Relaxed point defects in Ba7Mo4O19 (C2/m)

Each is one defect in a periodic cell, named by the atoms that it adds and removes. Nearby atoms may have rearranged, and its site needn't be the most stable one. Unless it was free, the lattice is the bulk crystal's, which may come from another functional.

O in place of one Ba atom (Ba20Mo12O58, charge -2), loosely relaxed in r2SCAN:
90
Lattice="-1.6442 0 10.7361 7.1456 -8.685 0.0036 7.1456 8.685 0.0036" pbc="T T T"
O 7.158 -0.021 0.019
O 7.115 5.768 0.041
O 7.115 -5.771 0.097
Ba 2.766 -2.911 0.965
Ba 9.891 -0.034 1.024
Ba 2.767 2.915 1.018
O 2.505 -0.052 1.214
O 9.67 -2.926 1.285
O 9.669 2.889 1.255
O 5.229 -4.47 1.415
O 12.372 -1.553 1.441
O 5.236 -1.383 1.359
O 5.236 1.333 1.354
O 12.375 1.488 1.416
O 5.241 4.427 1.383
Mo 6.371 -5.85 1.877
Mo 6.334 -0.028 1.858
Mo 6.379 5.792 1.907
O 7.812 -7.155 2.308
O 7.768 -1.38 2.323
O 7.769 1.386 2.333
O 7.802 7.087 2.303
O 7.763 -4.356 2.409
O 7.751 4.333 2.362
Mo 9.159 -2.954 3.046
Mo 2.121 -0.011 2.993
Mo 9.155 2.901 3.008
Ba 5.519 -2.95 3.572
O 10.214 -1.569 3.623
O 3.142 -1.385 3.571
O 3.14 1.359 3.557
O 10.216 1.535 3.601
Ba 5.529 2.888 3.572
O 10.188 4.262 3.62
O 5.92 -5.851 3.713
O 10.194 -4.293 3.671
O 5.9 -0.014 3.68
Ba 12.664 -0.012 3.689
O 5.928 5.782 3.73
O 0.926 -0.039 4.426
O 8.001 -2.826 4.59
O 8.021 2.854 4.591
Ba 8.377 -0.007 4.782
Ba 8.358 -5.941 4.936
Ba 8.393 5.89 4.893
Ba 4.181 -5.808 5.816
Ba 4.323 -0.025 5.863
Ba 4.269 5.805 5.866
O 4.759 2.944 6.145
O 4.658 -2.933 6.184
O 11.726 -0.013 6.277
O 6.568 -5.471 6.839
O 6.807 -0.029 7.032
O 2.663 1.563 6.981
O 6.756 5.671 7.002
O 2.438 -4.269 7.14
O 2.492 -1.547 7.116
O 9.528 -1.375 7.15
O 2.434 4.272 7.091
Ba 7.183 -2.879 7.167
O 9.537 1.368 7.19
Ba 7.183 2.897 7.185
Mo 3.481 -2.904 7.716
Mo 10.548 -0.016 7.707
Mo 3.533 2.968 7.688
O 0.446 1.478 8.258
O 4.921 -1.425 8.394
O 4.948 1.32 8.408
O 4.87 4.3 8.397
O 4.81 6.979 8.435
O 4.843 -7.088 8.474
O 4.867 -4.425 8.461
Mo 6.234 -5.81 8.635
Mo 6.324 5.858 8.746
Mo 6.301 -0.009 8.818
O 7.39 -4.564 9.345
O 0.252 -1.558 9.359
O 7.405 -1.379 9.402
O 7.44 1.307 9.394
O 2.966 2.81 9.422
O 7.345 4.444 9.392
O 2.992 -2.891 9.477
Ba 2.58 0.019 9.511
O 10.175 -0.044 9.5
O 0.169 1.468 9.69
Ba 9.878 -2.935 9.783
Ba 9.876 2.895 9.786
Ba 5.512 -2.936 10.738
Ba 5.492 2.887 10.727
Ba 5.459 8.623 10.726

O in place of one Ba atom (Ba20Mo12O58, charge -1, atomic moments summing to 0.9 μB), loosely relaxed in r2SCAN:
90
Lattice="-1.6442 0 10.7361 7.1456 -8.685 0.0036 7.1456 8.685 0.0036" pbc="T T T"
Ba 7.174 -2.914 0.026
O 7.126 5.778 0.04
Ba 7.122 8.643 0.02
O 7.186 -5.827 0.102
Ba 2.765 -2.909 0.975
Ba 9.9 -0.034 1.035
Ba 2.761 2.913 1.017
O 2.5 -0.018 1.209
O 9.663 2.882 1.234
O 9.674 -2.92 1.276
O 5.263 -4.471 1.376
O 12.382 -1.531 1.433
O 5.247 -1.378 1.358
O 5.242 1.327 1.36
O 12.383 1.493 1.413
O 5.246 4.437 1.386
Mo 6.38 -5.852 1.879
Mo 6.346 -0.026 1.894
Mo 6.369 5.81 1.907
O 7.806 -7.164 2.342
O 7.77 -1.376 2.328
O 7.762 1.379 2.329
O 7.805 7.084 2.308
O 7.779 -4.362 2.4
O 7.754 4.326 2.361
Mo 9.173 -2.956 3.044
Mo 2.135 0.001 3
Mo 9.143 2.917 2.987
Ba 5.518 -2.953 3.569
O 10.219 -1.567 3.62
O 3.151 -1.38 3.562
O 3.15 1.372 3.56
O 10.205 1.543 3.582
Ba 5.523 2.898 3.576
O 10.194 4.273 3.589
O 5.916 -5.828 3.711
O 5.895 -0.018 3.699
Ba 12.68 0.001 3.7
O 3.071 4.391 3.655
O 5.924 5.783 3.727
O 0.948 -0.035 4.435
O 8.01 -2.845 4.584
O 8.032 2.859 4.593
Ba 8.384 0.001 4.783
Ba 8.366 -5.916 4.919
Ba 8.385 5.891 4.877
Ba 4.118 -5.787 5.751
Ba 4.28 0.034 5.887
Ba 4.262 5.793 5.87
O 4.638 -2.971 6.212
O 4.691 2.894 6.155
O 11.737 0.003 6.284
O 6.541 -5.46 6.835
O 6.789 -0.017 7.034
O 6.744 5.679 7.007
O 9.547 -4.387 7.118
Ba 7.194 -2.834 7.141
O 2.435 -1.521 7.105
O 9.535 -1.37 7.134
O 2.574 1.589 7.056
O 2.441 -4.258 7.161
O 9.568 1.382 7.198
Ba 7.156 2.909 7.179
Mo 3.437 -2.838 7.706
Mo 10.558 -0.023 7.705
Mo 3.494 2.996 7.727
O 0.403 1.13 8.194
O 4.898 -1.448 8.375
O 4.924 1.297 8.432
O 4.843 4.286 8.381
O 4.818 6.988 8.445
O 4.923 -7.136 8.486
O 4.854 -4.474 8.525
Mo 6.153 -5.738 8.585
Mo 6.307 0.008 8.83
Mo 6.346 5.889 8.758
O 7.423 -4.625 9.312
O 0.273 -1.539 9.363
O 7.397 -1.387 9.385
O 7.443 1.32 9.388
O 7.336 4.449 9.385
O 2.996 -2.9 9.478
O 10.197 -0.027 9.5
O 0.296 1.415 9.487
O 2.948 2.827 9.469
Ba 2.718 -0.018 9.635
Ba 9.884 -2.926 9.799
Ba 9.827 2.888 9.803
O 5.506 -0.03 10.738
Ba 5.484 2.902 10.73

O in place of one Ba atom (Ba20Mo12O58, charge -3, atomic moments summing to 0.8 μB), loosely relaxed in r2SCAN:
90
Lattice="-1.6442 0 10.7361 7.1456 -8.685 0.0036 7.1456 8.685 0.0036" pbc="T T T"
Ba 7.154 -2.892 0.032
Ba 7.154 2.892 0.032
O 7.167 0.001 0.079
Ba 2.855 -2.99 0.93
Ba 2.855 2.989 0.93
O 2.582 0 1.094
Ba 9.866 0 1.087
O 9.697 -2.905 1.343
O 9.697 2.905 1.343
O 5.282 -4.458 1.397
O 5.244 -1.358 1.408
O 5.245 1.359 1.409
O 5.282 4.459 1.397
O 12.456 -1.506 1.457
O 12.456 1.505 1.456
Mo 6.366 0 1.908
Mo 6.413 -5.824 1.962
Mo 6.414 5.824 1.962
O 7.935 -6.91 2.117
O 7.937 6.91 2.116
O 7.729 -4.278 2.392
O 7.776 -1.368 2.373
O 7.778 1.368 2.374
O 7.728 4.278 2.391
Mo 2.341 -0.001 2.875
Mo 9.146 -2.981 3.097
Mo 9.146 2.98 3.097
Ba 5.537 -2.915 3.614
O 3.231 -1.384 3.554
O 3.229 1.384 3.553
Ba 5.538 2.914 3.614
O 3.017 -4.352 3.701
O 10.208 -1.591 3.69
O 5.899 0 3.734
O 10.209 1.592 3.691
O 3.018 4.353 3.701
O 5.958 -5.854 3.751
Ba 12.517 0 3.809
O 5.96 5.856 3.752
O 0.916 -0.002 3.94
O 7.996 -2.842 4.634
O 7.996 2.845 4.635
Ba 8.367 0 4.817
Ba 8.327 -6.191 5.109
Ba 8.327 6.19 5.109
Ba 4.24 -5.817 5.948
O -0.128 0.006 5.859
Ba 4.241 5.817 5.948
Ba 4.376 0 5.971
O 4.679 -2.87 6.167
O 4.681 2.87 6.168
O 11.478 -0.002 6.266
O 6.673 -5.609 7.061
O 9.545 -4.441 7.122
O 6.837 0 7.079
O 9.542 4.442 7.122
O 6.673 5.611 7.061
Ba 7.141 -2.925 7.219
O 2.596 -1.516 7.158
O 2.598 1.517 7.158
Ba 7.142 2.924 7.219
O 9.448 -1.396 7.288
O 9.448 1.393 7.287
Mo 3.514 -2.974 7.759
Mo 10.456 -0.001 7.779
Mo 3.515 2.975 7.759
O 4.798 -7.037 8.43
O 4.815 -4.28 8.392
O 4.816 4.281 8.392
O 4.798 7.037 8.43
O 4.973 -1.365 8.467
O 4.974 1.366 8.468
Mo 6.297 -5.882 8.833
Mo 6.297 5.882 8.833
Mo 6.321 0 8.859
O 7.357 -4.45 9.41
O 0.257 -1.533 9.368
O 0.257 1.533 9.367
O 7.357 4.449 9.41
O 2.955 -2.836 9.504
O 7.444 -1.338 9.469
Ba 2.601 0 9.498
O 7.446 1.337 9.469
O 2.956 2.836 9.504
O 10.186 -0.001 9.598
Ba 9.892 -2.883 9.839
Ba 9.892 2.882 9.838
O 5.433 -5.734 10.661
Ba -1.624 -0.001 10.693
O 5.433 5.735 10.661

O in place of one Ba atom (Ba20Mo12O58, charge -5, atomic moments summing to 0.9 μB), loosely relaxed in r2SCAN:
90
Lattice="-1.6442 0 10.7361 7.1456 -8.685 0.0036 7.1456 8.685 0.0036" pbc="T T T"
Ba 7.149 -2.874 0.032
Ba 7.15 2.874 0.032
O 7.141 0 0.108
Ba 2.928 -3.065 0.895
Ba 2.928 3.064 0.894
O 2.669 0 1.045
Ba 9.899 0 1.14
O 9.717 -2.878 1.333
O 9.716 2.877 1.333
O 5.27 -4.421 1.393
O 5.27 4.422 1.392
O 12.489 -1.502 1.475
O 5.231 -1.362 1.46
O 5.232 1.362 1.461
O 12.487 1.503 1.474
Mo 6.396 0 1.934
O 7.98 -6.667 2.025
Mo 6.387 -5.795 1.961
Mo 6.388 5.795 1.961
O 7.982 6.665 2.03
O 7.686 -4.137 2.397
O 7.778 -1.35 2.374
O 7.779 1.347 2.374
O 7.685 4.134 2.398
Mo 2.519 0 2.82
Mo 9.125 -2.994 3.093
Mo 9.124 2.994 3.093
O 0.887 0.001 3.382
Ba 5.555 -2.898 3.648
O 3.248 -1.406 3.642
O 3.247 1.408 3.64
Ba 5.554 2.899 3.648
O 5.955 -5.811 3.749
O 10.206 -1.584 3.669
O 10.207 1.585 3.67
O 10.163 4.331 3.683
O 3.019 4.356 3.681
O 5.956 5.81 3.75
O 5.932 -0.001 3.777
Ba 12.506 0 3.849
O 8.02 -2.777 4.664
O 8.02 2.778 4.665
Ba 8.457 0 4.906
Ba 1.066 -2.227 5.181
Ba 1.066 2.228 5.182
O -0.044 0.002 5.623
Ba 4.167 5.853 5.95
Ba 4.166 -5.852 5.95
Ba 4.407 0 5.983
O 4.689 -2.827 6.182
O 11.358 0 6.2
O 4.69 2.829 6.183
O 6.632 -5.593 7.073
O 2.372 -4.189 7.092
O 6.841 0 7.093
O 2.376 4.194 7.096
O 6.634 5.595 7.074
Ba 7.177 -2.932 7.219
O 2.617 -1.469 7.192
O 2.618 1.471 7.192
Ba 7.177 2.932 7.219
O 9.432 -1.458 7.347
O 9.432 1.459 7.349
Mo 3.517 -2.964 7.753
Mo 10.504 0 7.832
Mo 3.519 2.966 7.755
O 4.815 -7.067 8.435
O 4.789 -4.281 8.368
O 4.794 4.279 8.37
O 4.814 7.063 8.437
O 4.988 -1.357 8.492
O 4.988 1.356 8.493
Mo 6.268 -5.875 8.849
Mo 6.269 5.874 8.849
Mo 6.337 0 8.862
O 7.354 -4.433 9.421
O 0.25 -1.553 9.411
O 0.25 1.554 9.411
O 7.356 4.432 9.421
O 2.962 -2.82 9.506
O 7.436 -1.339 9.504
Ba 2.618 0 9.504
O 7.436 1.337 9.505
O 2.963 2.82 9.507
O 10.178 -0.001 9.677
Ba 9.862 -2.821 9.8
Ba 9.861 2.822 9.799
O 5.349 -5.685 10.612
O 5.352 5.685 10.616
Ba -1.603 0 10.733

O in place of one Ba atom (Ba20Mo12O58, charge +1, atomic moments summing to 0.9 μB), loosely relaxed in r2SCAN:
90
Lattice="-1.6442 0 10.7361 7.1456 -8.685 0.0036 7.1456 8.685 0.0036" pbc="T T T"
Ba 7.173 -2.87 0.036
Ba 7.173 2.87 0.035
Ba 14.211 0 0.059
Ba 2.766 -2.883 0.978
Ba 9.924 0 1.033
Ba 2.766 2.884 0.978
O 2.487 0.001 1.207
O 5.337 -4.476 1.298
O 9.667 -2.921 1.253
O 9.667 2.922 1.253
O 5.336 4.477 1.298
O 12.408 -1.53 1.428
O 5.285 -1.347 1.385
O 5.285 1.348 1.386
O 12.409 1.531 1.428
Mo 6.397 -5.832 1.962
Mo 6.392 0 1.956
Mo 6.396 5.833 1.961
O 7.811 -7.095 2.323
O 7.791 -1.368 2.335
O 7.791 1.367 2.334
O 7.811 7.094 2.322
O 7.77 -4.375 2.355
O 7.768 4.373 2.356
Mo 9.187 -2.947 3.019
Mo 2.164 0.001 3.007
Mo 9.186 2.949 3.019
O 3.073 -4.381 3.609
Ba 5.508 -2.923 3.569
O 10.232 -1.571 3.599
O 3.163 -1.375 3.572
O 3.162 1.376 3.573
O 10.232 1.573 3.599
Ba 5.507 2.924 3.569
O 3.074 4.383 3.61
O 5.89 -5.784 3.728
O 5.92 0 3.737
Ba 12.651 0 3.737
O 5.89 5.785 3.727
O 0.939 0 4.393
O 8.029 -2.888 4.567
O 8.029 2.887 4.568
Ba 8.421 0 4.819
Ba 8.363 -5.915 4.923
Ba 8.363 5.916 4.923
Ba 4.158 -5.792 5.83
Ba 4.158 5.792 5.83
Ba 4.311 0 5.896
O 4.655 -2.943 6.227
O 4.655 2.94 6.226
O 11.679 -0.002 6.258
O 6.621 -5.673 6.984
O 6.796 0.001 7.033
O 6.622 5.674 6.985
O 2.436 -1.496 7.073
O 2.435 1.495 7.074
O 2.439 -4.234 7.161
Ba 7.205 -2.894 7.155
O 9.529 -1.386 7.189
O 9.529 1.385 7.188
Ba 7.206 2.894 7.156
O 2.439 4.233 7.159
Mo 3.418 -2.808 7.699
Mo 10.539 0 7.722
Mo 3.418 2.807 7.699
O 4.899 -1.376 8.37
O 0.002 -0.002 8.394
O 4.898 1.375 8.37
O 4.843 -7.117 8.456
O 4.862 -4.381 8.509
O 4.862 4.381 8.507
O 4.843 7.116 8.457
Mo 6.059 -5.709 8.72
Mo 6.06 5.709 8.72
Mo 6.324 0 8.829
O 0.354 -1.127 9.087
O 0.355 1.123 9.085
O 7.461 -4.687 9.348
O 7.46 4.686 9.349
O 7.417 -1.367 9.364
O 7.416 1.368 9.364
O 2.993 -2.822 9.47
O 10.15 0 9.517
O 2.992 2.823 9.469
Ba 9.812 -2.91 9.822
Ba 2.887 0 9.765
Ba 9.811 2.911 9.822
O 5.614 -5.908 10.695
O 5.529 0 10.709
O 5.613 5.907 10.696

O in place of one Mo atom (Ba21Mo11O58, charge -2), loosely relaxed in r2SCAN:
90
Lattice="-1.6442 0 10.7361 7.1456 -8.685 0.0036 7.1456 8.685 0.0036" pbc="T T T"
Ba 7.188 -2.806 0.05
Ba 7.188 2.803 0.05
Ba 2.72 -2.908 1.015
Ba 9.9 -0.002 0.977
Ba 2.719 2.906 1.016
O 9.763 -2.948 1.24
O 9.762 2.945 1.24
O 2.452 -0.001 1.254
O 5.287 -4.375 1.385
O 12.379 -1.578 1.375
O 12.378 1.577 1.376
O 5.286 4.373 1.385
O 5.132 -1.157 1.481
O 5.132 1.156 1.481
Mo 6.369 -5.762 1.949
Mo 6.368 5.76 1.949
O 5.778 0 2.003
O 7.716 -7.203 2.35
O 7.799 -4.508 2.288
O 7.798 4.509 2.286
O 7.716 7.202 2.35
O 7.868 -1.683 2.468
O 7.868 1.681 2.47
Mo 9.239 -2.839 3
Mo 1.995 -0.001 3.014
Mo 9.239 2.836 3.001
O 3.082 -4.373 3.576
Ba 5.555 -2.849 3.594
O 10.3 -1.519 3.648
O 3.032 -1.358 3.599
O 5.671 0 3.597
Ba 12.644 0 3.584
O 3.033 1.355 3.598
O 10.299 1.517 3.647
Ba 5.555 2.847 3.596
O 3.084 4.372 3.578
O 5.893 -5.753 3.728
O 5.893 5.752 3.728
O 8.106 -3.029 4.646
O 0.842 0 4.58
O 8.106 3.028 4.646
Ba 8.3 -0.002 4.691
Ba 8.433 -5.756 4.874
Ba 8.433 5.754 4.875
Ba 4.218 -5.749 5.879
Ba 4.222 -0.001 5.894
Ba 4.217 5.746 5.879
O 4.598 -2.953 6.144
O 4.597 2.95 6.145
O 11.797 -0.002 6.203
O 6.72 -0.001 6.911
O 6.741 -5.778 7.037
O 6.74 5.775 7.037
Ba 7.161 -2.917 7.133
O 9.565 -1.36 7.105
O 9.566 1.357 7.104
Ba 7.161 2.914 7.134
O 2.451 -4.242 7.238
O 2.433 -1.524 7.15
Ba 0.006 -0.002 7.169
O 2.434 1.52 7.153
O 2.449 4.238 7.238
Mo 10.584 -0.002 7.694
Mo 3.509 -2.855 7.759
Mo 3.509 2.854 7.76
O 4.917 -1.446 8.279
O 4.918 1.443 8.281
O 4.87 -7.15 8.398
O 4.895 -4.381 8.434
O 4.892 4.381 8.432
O 4.87 7.151 8.398
Mo 6.274 -5.782 8.839
Mo 6.363 0 8.8
Mo 6.273 5.78 8.839
O 7.482 -1.358 9.294
O 7.483 1.355 9.296
O 7.402 -4.437 9.384
O 0.253 -1.553 9.361
O 0.253 1.549 9.361
O 7.4 4.434 9.383
O 3.036 -2.821 9.539
O 10.127 -0.001 9.463
O 3.036 2.819 9.54
Ba 2.767 -0.001 9.749
Ba 9.919 -2.94 9.768
Ba 9.92 2.938 9.769
O 5.483 -0.002 10.409
O 5.49 -5.802 10.72
Ba 12.614 -0.001 10.737
O 5.487 5.8 10.717

O in place of one Mo atom (Ba21Mo11O58, charge -4), loosely relaxed in r2SCAN:
90
Lattice="-1.6442 0 10.7361 7.1456 -8.685 0.0036 7.1456 8.685 0.0036" pbc="T T T"
Ba 7.137 -2.791 0.048
Ba 14.254 -0.001 0.024
Ba 7.136 2.788 0.049
Ba 2.742 -2.893 1.008
Ba 2.743 2.891 1.008
O 4.957 -1.248 1.115
Ba 9.898 -0.002 1.085
O 4.959 1.246 1.113
O 9.788 -2.99 1.223
O 9.789 2.989 1.223
O 2.397 0.001 1.267
O 5.286 -4.363 1.406
O 12.404 -1.596 1.381
O 12.403 1.596 1.38
O 5.285 4.363 1.407
O 5.294 -0.001 1.844
Mo 6.349 -5.715 2.007
Mo 6.349 5.713 2.007
O 7.801 -4.522 2.276
O 7.8 4.521 2.276
O 7.708 -7.194 2.377
O 7.924 -1.667 2.382
O 7.924 1.665 2.383
O 7.709 7.194 2.377
Mo 9.264 -2.842 2.985
Mo 1.984 -0.001 3.021
Mo 9.264 2.84 2.985
Ba 5.599 -2.412 3.525
Ba 5.599 2.408 3.524
O 3.081 -4.362 3.554
O 10.35 -1.53 3.597
O 3.031 -1.354 3.605
Ba 12.683 0 3.576
O 3.031 1.352 3.603
O 10.349 1.527 3.597
O 3.082 4.361 3.555
O 5.895 -5.755 3.764
O 5.897 5.756 3.765
O 6.023 -0.001 4.381
O 8.134 -3.005 4.608
O 0.836 0 4.605
O 8.135 3.004 4.609
Ba 8.402 -0.003 4.826
Ba 8.445 -5.746 4.878
Ba 8.446 5.744 4.879
Ba 4.231 -5.741 5.866
Ba 4.23 5.738 5.866
Ba 4.259 -0.002 6.019
O 4.589 -2.994 6.134
O 4.59 2.991 6.134
O 11.782 -0.002 6.159
O 6.736 -5.791 7.028
O 6.736 5.79 7.028
Ba 7.137 -2.883 7.104
O 9.585 -1.359 7.141
O 6.781 0 7.1
O 9.585 1.356 7.139
Ba 7.138 2.88 7.106
O 2.438 -4.284 7.188
O 2.397 -1.577 7.154
Ba -0.034 -0.002 7.17
O 2.397 1.575 7.155
O 2.437 4.281 7.188
Mo 3.498 -2.891 7.739
Mo 10.632 -0.002 7.731
Mo 3.497 2.889 7.739
O 4.914 -1.519 8.308
O 4.914 1.518 8.309
O 4.882 -7.208 8.387
O 4.88 -4.441 8.398
O 4.879 4.44 8.398
O 4.883 7.208 8.387
Mo 6.278 -5.766 8.851
Mo 6.445 -0.001 8.908
Mo 6.277 5.763 8.852
O 7.404 -4.413 9.341
O 7.403 4.41 9.341
O 0.254 -1.554 9.358
O 7.51 -1.383 9.402
O 7.51 1.379 9.403
O 0.255 1.55 9.356
O 3.01 -2.94 9.508
O 10.121 -0.001 9.491
O 3.01 2.939 9.508
Ba 2.746 -0.001 9.636
Ba 9.921 -2.917 9.773
Ba 9.921 2.914 9.773
O 5.448 -0.003 10.416
O 5.49 -5.789 10.679
O 5.488 5.786 10.68

O in place of one Mo atom (Ba21Mo11O58, charge -6), loosely relaxed in r2SCAN:
90
Lattice="-1.6442 0 10.7361 7.1456 -8.685 0.0036 7.1456 8.685 0.0036" pbc="T T T"
Ba 0.004 0.005 0.029
Ba 7.05 -2.735 0.123
Ba 7.035 2.819 0.067
Ba 2.583 -3.052 0.989
Ba 2.765 3.002 0.999
O 4.745 -1.952 1.063
Ba 9.946 0.01 1.087
O 4.936 1.864 1.099
O 9.774 -2.922 1.233
O 9.754 2.916 1.234
O 5.229 -4.541 1.348
O 2.451 0.003 1.309
O 12.428 -1.489 1.392
O 12.43 1.515 1.389
O 5.175 4.568 1.36
O 5.51 -0.809 1.574
Mo 6.352 -5.754 2.02
Mo 6.313 5.757 2.019
O 7.723 -4.464 2.288
O 7.68 4.45 2.305
O 7.74 -7.19 2.384
O 7.956 1.569 2.417
O 7.75 7.183 2.378
O 8 -1.595 2.467
Mo 9.291 -2.807 3.014
Mo 9.247 2.783 3.017
Mo 2.01 -0.022 3.053
Ba 5.566 2.286 3.422
Ba 5.572 -2.427 3.495
O 3.072 4.347 3.527
O 10.186 4.31 3.522
Ba 12.706 0.007 3.609
O 10.369 1.51 3.642
O 10.403 -1.531 3.652
O 3.029 -1.363 3.676
O 3.026 1.322 3.685
O 5.892 -5.799 3.781
O 5.884 5.834 3.781
O 5.995 -0.051 4.401
O 8.17 -2.996 4.633
O 0.827 -0.009 4.622
O 8.143 2.964 4.617
Ba 8.369 -0.024 4.834
Ba 8.449 -5.736 4.873
Ba 8.431 5.73 4.871
Ba 4.256 -5.728 5.881
Ba 4.235 5.736 5.868
O 4.62 -2.998 6.133
Ba 4.255 -0.001 6.051
O 4.593 3.03 6.119
O 11.818 0.003 6.178
O 6.755 -5.81 7.031
O 6.748 5.828 7.009
O 9.565 -4.397 7.097
O 2.435 -4.269 7.089
Ba 7.128 -2.882 7.098
O 2.385 -1.569 7.135
O 9.599 -1.342 7.141
O 6.755 0.036 7.097
O 9.598 1.367 7.127
O 2.376 1.573 7.125
Ba 7.108 2.887 7.083
Ba 0.053 0.015 7.214
Mo 3.481 -2.874 7.723
Mo 10.663 0.021 7.726
Mo 3.471 2.883 7.708
O 4.904 -1.537 8.345
O 4.888 1.573 8.314
O 4.884 -7.225 8.389
O 4.884 -4.479 8.365
O 4.875 4.494 8.36
O 4.886 7.224 8.392
Mo 6.268 5.773 8.826
Mo 6.286 -5.74 8.865
Mo 6.473 0.012 8.912
O 7.391 -4.371 9.332
O 7.389 4.407 9.301
O 2.985 -3.094 9.431
O 0.245 -1.558 9.373
O 7.517 -1.376 9.399
O 7.542 1.391 9.365
O 0.267 1.575 9.369
O 2.961 3.108 9.419
O 10.128 0.005 9.489
Ba 9.931 -2.858 9.748
Ba 9.934 2.882 9.764
Ba 2.811 0.078 10.16
O 5.492 0.078 10.414
O 5.493 -5.8 10.664
O 5.479 5.793 10.679

O in place of one Mo atom (Ba21Mo11O58, charge -1, atomic moments summing to 0.8 μB), loosely relaxed in r2SCAN:
90
Lattice="-1.6442 0 10.7361 7.1456 -8.685 0.0036 7.1456 8.685 0.0036" pbc="T T T"
Ba 7.162 -2.818 0.041
Ba 7.174 2.802 0.06
Ba 10.038 0.072 0.913
Ba 2.695 -2.91 1.01
Ba 2.731 2.825 0.966
O 9.72 -2.826 1.217
O 9.776 2.957 1.238
O 2.451 -0.006 1.255
O 5.329 -4.366 1.387
O 12.37 -1.568 1.369
O 12.396 1.595 1.377
O 5.234 4.391 1.392
O 5.141 -1.164 1.498
O 5.144 1.141 1.495
Mo 6.405 -5.754 1.944
O 5.772 -0.012 2.024
Mo 6.349 5.756 1.952
O 7.902 -4.543 2.284
O 7.773 4.502 2.279
O 7.714 -7.221 2.352
O 7.705 7.2 2.357
O 7.872 1.669 2.459
O 7.739 -1.802 2.689
Mo 9.321 -2.891 2.964
Mo 1.99 -0.004 3.015
Mo 9.246 2.825 2.994
O 3.064 -4.37 3.571
Ba 5.39 -2.877 3.601
O 10.297 -1.534 3.606
O 3.016 -1.363 3.611
O 5.657 -0.001 3.598
Ba 12.664 0.005 3.582
O 3.025 1.362 3.586
O 10.316 1.517 3.632
Ba 5.577 2.84 3.574
O 5.926 -5.725 3.724
O 3.09 4.394 3.652
O 5.877 5.759 3.731
O 8.05 -2.902 4.576
O 0.839 0.023 4.589
O 8.113 3.013 4.635
Ba 8.319 0.015 4.718
Ba 8.419 -5.81 4.886
Ba 8.425 5.748 4.881
Ba 4.209 -5.754 5.886
Ba 4.216 -0.003 5.885
Ba 4.269 5.759 5.929
O 4.598 -2.964 6.148
O 4.623 2.933 6.138
O 11.797 0.007 6.196
O 6.71 -0.007 6.923
O 6.74 -5.761 7.031
O 6.753 5.777 7.048
O 9.566 -1.36 7.095
O 9.564 1.353 7.102
O 2.434 1.518 7.141
Ba 7.175 2.917 7.142
O 2.453 -4.249 7.242
Ba 7.138 -2.91 7.159
O 2.427 -1.518 7.159
Ba 0.005 -0.012 7.186
O 2.45 4.238 7.18
Mo 10.587 -0.002 7.689
Mo 3.507 2.856 7.735
Mo 3.499 -2.851 7.756
O 4.921 -1.465 8.284
O 4.916 1.443 8.289
O 4.87 -7.141 8.396
O 4.905 -4.373 8.45
O 4.89 4.39 8.414
O 4.867 7.16 8.388
Mo 6.274 -5.782 8.831
Mo 6.375 0.003 8.811
Mo 6.274 5.777 8.851
O 7.489 -1.357 9.288
O 7.486 1.361 9.302
O 7.407 -4.436 9.388
O 0.246 -1.554 9.375
O 0.257 1.549 9.355
O 7.392 4.427 9.391
O 3.029 -2.825 9.541
O 10.126 0.008 9.462
O 3.035 2.835 9.515
Ba 9.929 -2.946 9.731
Ba 2.78 -0.012 9.746
Ba 9.934 2.973 9.749
O 5.483 -0.021 10.418
O 5.507 -5.802 10.725
Ba 12.613 -0.006 10.728
O 5.468 5.794 10.713

O in place of one Mo atom (Ba21Mo11O58, charge -3, atomic moments summing to 0.9 μB), loosely relaxed in r2SCAN:
90
Lattice="-1.6442 0 10.7361 7.1456 -8.685 0.0036 7.1456 8.685 0.0036" pbc="T T T"
Ba 7.171 -2.808 0.037
Ba 14.256 -0.001 0.017
Ba 7.17 2.806 0.037
Ba 2.729 -2.9 1.008
Ba 9.923 -0.001 1.035
Ba 2.73 2.898 1.007
O 9.777 -2.973 1.225
O 9.777 2.971 1.225
O 5.035 -1.175 1.254
O 2.424 -0.001 1.256
O 5.035 1.173 1.254
O 5.293 -4.358 1.405
O 12.395 -1.592 1.385
O 12.395 1.591 1.385
O 5.292 4.357 1.404
O 5.606 -0.001 1.798
Mo 6.357 -5.729 1.992
Mo 6.356 5.727 1.992
O 7.807 -4.525 2.275
O 7.805 4.521 2.274
O 7.712 -7.201 2.372
O 7.883 -1.692 2.413
O 7.885 1.688 2.414
O 7.712 7.197 2.372
Mo 9.252 -2.84 2.987
Mo 1.992 0 3.015
Mo 9.253 2.838 2.987
O 3.082 -4.365 3.552
Ba 5.572 -2.597 3.576
O 10.325 -1.521 3.606
O 3.046 -1.354 3.584
Ba 12.675 -0.001 3.583
O 3.047 1.353 3.583
O 10.326 1.52 3.606
Ba 5.573 2.595 3.576
O 3.083 4.364 3.553
O 5.897 -5.74 3.754
O 5.897 5.737 3.754
O 5.905 -0.002 4.22
O 8.129 -3.02 4.626
O 0.856 0 4.598
O 8.13 3.018 4.627
Ba 8.354 -0.001 4.772
Ba 8.451 -5.749 4.88
Ba 8.451 5.747 4.88
Ba 4.218 -5.745 5.871
Ba 4.218 5.743 5.87
Ba 4.209 -0.001 5.99
O 4.576 -2.994 6.134
O 4.577 2.992 6.134
O 11.777 -0.002 6.172
O 6.732 -5.785 7.032
O 6.752 -0.001 7.022
O 6.732 5.782 7.032
Ba 7.141 -2.903 7.117
O 9.571 -1.359 7.132
O 9.571 1.356 7.13
Ba 7.142 2.901 7.117
O 2.442 -4.277 7.227
O 2.395 -1.569 7.167
Ba -0.037 -0.002 7.168
O 2.395 1.567 7.167
O 2.441 4.275 7.226
Mo 10.606 -0.002 7.718
Mo 3.501 -2.882 7.755
Mo 3.501 2.88 7.754
O 4.914 -1.498 8.279
O 4.915 1.497 8.28
O 4.876 -7.189 8.389
O 4.885 -4.418 8.419
O 4.883 4.418 8.419
O 4.877 7.189 8.389
Mo 6.273 -5.778 8.848
Mo 6.273 5.775 8.848
Mo 6.415 0 8.853
O 7.405 -4.427 9.358
O 0.255 -1.549 9.357
O 7.493 -1.372 9.359
O 7.495 1.37 9.359
O 0.255 1.546 9.356
O 7.403 4.424 9.358
O 3.024 -2.883 9.533
O 10.121 -0.001 9.484
O 3.024 2.881 9.532
Ba 2.731 -0.001 9.643
Ba 9.922 -2.93 9.773
Ba 9.923 2.929 9.773
O 5.431 -0.001 10.378
O 5.49 -5.796 10.693
O 5.488 5.794 10.693
